Relaxed structures: C2/m PaOBr3(10-1) on Fd-3m Si(100)

1 cell of PaOBr3(10-1) on 4 of Si(100), with [010] along [011]; the film is strained by +0.2% and −4.0% in the plane and −1.2% along its normal. The learned potential PET-MAD placed the film on the substrate, for up to three pairs of terminations. DFT then relaxed up to 6 Å on each side of the interface, with the rest of the substrate held and the rest of the film rigid, and the same atoms of each slab alone.

The interface (24 Br, 8 H, 8 O, 8 Pa and 68 Si atoms), relaxed in r2SCAN+rVV10:
116
Lattice="3.8403 0 0 0 15.3612 0 0 0 60.48" pbc="T T F"
H 1.923 1.659 7.682
H 1.923 5.5 7.682
H 1.923 9.34 7.682
H 1.923 13.18 7.682
H 1.915 3.691 8.832
H 1.915 7.531 8.832
H 1.915 11.371 8.832
H 1.915 15.211 8.832
Si 1.92 2.223 9.056
Si 1.92 6.063 9.056
Si 1.92 9.904 9.056
Si 1.92 13.744 9.056
Si 3.839 1.895 10.347
Si 3.839 5.736 10.347
Si 3.839 9.576 10.347
Si 3.839 13.416 10.347
Si 0 3.818 11.703
Si 0 7.658 11.703
Si 0 11.498 11.703
Si 0 15.339 11.703
Si 1.92 0.002 13.059
Si 1.92 3.842 13.059
Si 1.92 7.683 13.059
Si 1.92 11.523 13.059
Si 1.92 1.92 14.414
Si 1.92 5.76 14.414
Si 1.92 9.601 14.414
Si 1.92 13.441 14.414
Si 0 1.92 15.772
Si 0 5.76 15.772
Si 0 9.601 15.772
Si 0 13.441 15.772
Si 0 0 17.13
Si 0 3.84 17.13
Si 0 7.681 17.13
Si 0 11.521 17.13
Si 1.92 0 18.487
Si 1.92 3.84 18.487
Si 1.92 7.681 18.487
Si 1.92 11.521 18.487
Si 1.92 1.92 19.845
Si 1.92 5.76 19.845
Si 1.92 9.601 19.845
Si 1.92 13.441 19.845
Si 0 1.92 21.203
Si 0 5.76 21.203
Si 0 9.601 21.203
Si 0 13.441 21.203
Si 0 0 22.561
Si 0 3.84 22.561
Si 0 7.681 22.561
Si 0 11.521 22.561
Si 1.92 0 23.918
Si 1.92 3.84 23.918
Si 1.92 7.681 23.918
Si 1.92 11.521 23.918
Si 1.92 1.92 25.276
Si 1.92 5.76 25.276
Si 1.92 9.601 25.276
Si 1.92 13.441 25.276
Si 3.84 1.953 26.615
Si 0.002 13.409 26.641
Si 0.001 5.753 26.663
Si 3.836 9.59 26.652
Si 0.004 0.018 27.908
Si 0 3.833 28.048
Si 3.83 7.669 28.041
Si 0.001 11.498 28.045
Si 1.922 0.115 29.26
Si 1.895 7.76 29.434
Si 1.918 11.301 29.439
Si 1.91 3.768 29.456
Si 1.978 13.448 30.318
Si 2.564 5.771 30.504
Si 2.003 1.829 30.825
Si 2.147 9.54 30.991
Br 2.204 13.834 32.54
Br 0.274 3.683 33.139
Pa 2.206 1.564 33.861
O 0.288 0.724 34.224
Br 0.283 12.163 35.035
O 2.21 15.127 35.63
Br 2.199 3.046 36.072
Pa 0.289 14.503 36.344
Br 0.296 6.418 37.156
Br 2.215 9.663 37.215
Br 2.208 13.169 38.054
Br 0.288 0.905 38.32
Pa 0.293 8.396 38.973
Br 2.212 3.672 39.666
O 2.216 7.899 39.777
O 0.293 6.37 40.382
Br 0.307 10.586 40.495
Pa 2.21 5.863 41.18
Br 0.296 1.441 41.917
Br 2.215 13.505 41.978
Br 2.216 7.944 42.91
Br 0.3 4.63 42.959
Pa 2.213 0.226 43.702
Br 0.291 10.862 44.394
O 0.295 15.089 44.506
O 2.213 13.56 45.111
Br 2.227 2.415 45.224
Pa 0.29 13.053 45.909
Br 2.209 8.281 46.633
Br 0.309 4.938 46.834
Br 2.22 11.753 47.686
Br 0.304 15.053 47.701
Pa 0.285 7.053 48.456
O 2.206 6.557 49.264
Br 2.217 2.515 49.371
Br 0.305 9.261 49.977
O 0.281 5.194 50.196
Pa 2.199 4.662 50.964
Br 0.29 3.285 52.719
Br 2.216 6.732 52.66

The strained slab of C2/m PaOBr3(10-1) alone (24 Br, 8 O and 8 Pa atoms), relaxed in r2SCAN+rVV10:
40
Lattice="3.8403 0 0 0 15.3612 0 0 0 33.6" pbc="T T F"
Br 0.308 2.583 6.599
Br 2.227 14.554 6.571
Pa 2.228 1.213 8.309
O 0.308 0.718 9.076
Br 0.307 12.136 9.256
Br 2.229 3.318 9.937
O 2.227 14.812 9.987
Pa 0.307 14.33 10.773
Br 0.315 6.34 11.518
Br 2.236 9.583 11.583
Br 0.3 0.988 12.496
Br 2.226 13.081 12.555
Pa 0.315 8.307 13.337
Br 2.233 3.582 14.03
O 2.237 7.809 14.142
O 0.314 6.28 14.747
Br 0.329 10.496 14.859
Pa 2.232 5.773 15.544
Br 0.317 1.351 16.281
Br 2.237 13.415 16.342
Br 0.321 4.54 17.324
Br 2.237 7.855 17.274
Pa 2.235 0.136 18.066
Br 0.313 10.772 18.758
O 0.317 14.999 18.87
O 2.234 13.47 19.475
Br 2.249 2.325 19.588
Pa 0.311 12.963 20.273
Br 2.231 8.191 20.998
Br 0.331 4.848 21.198
Br 2.241 11.663 22.05
Br 0.326 14.963 22.065
Pa 0.307 6.963 22.82
O 2.228 6.467 23.628
Br 2.239 2.426 23.735
Br 0.327 9.171 24.341
O 0.302 5.104 24.56
Pa 2.22 4.572 25.329
Br 2.238 6.642 27.024
Br 0.311 3.195 27.083
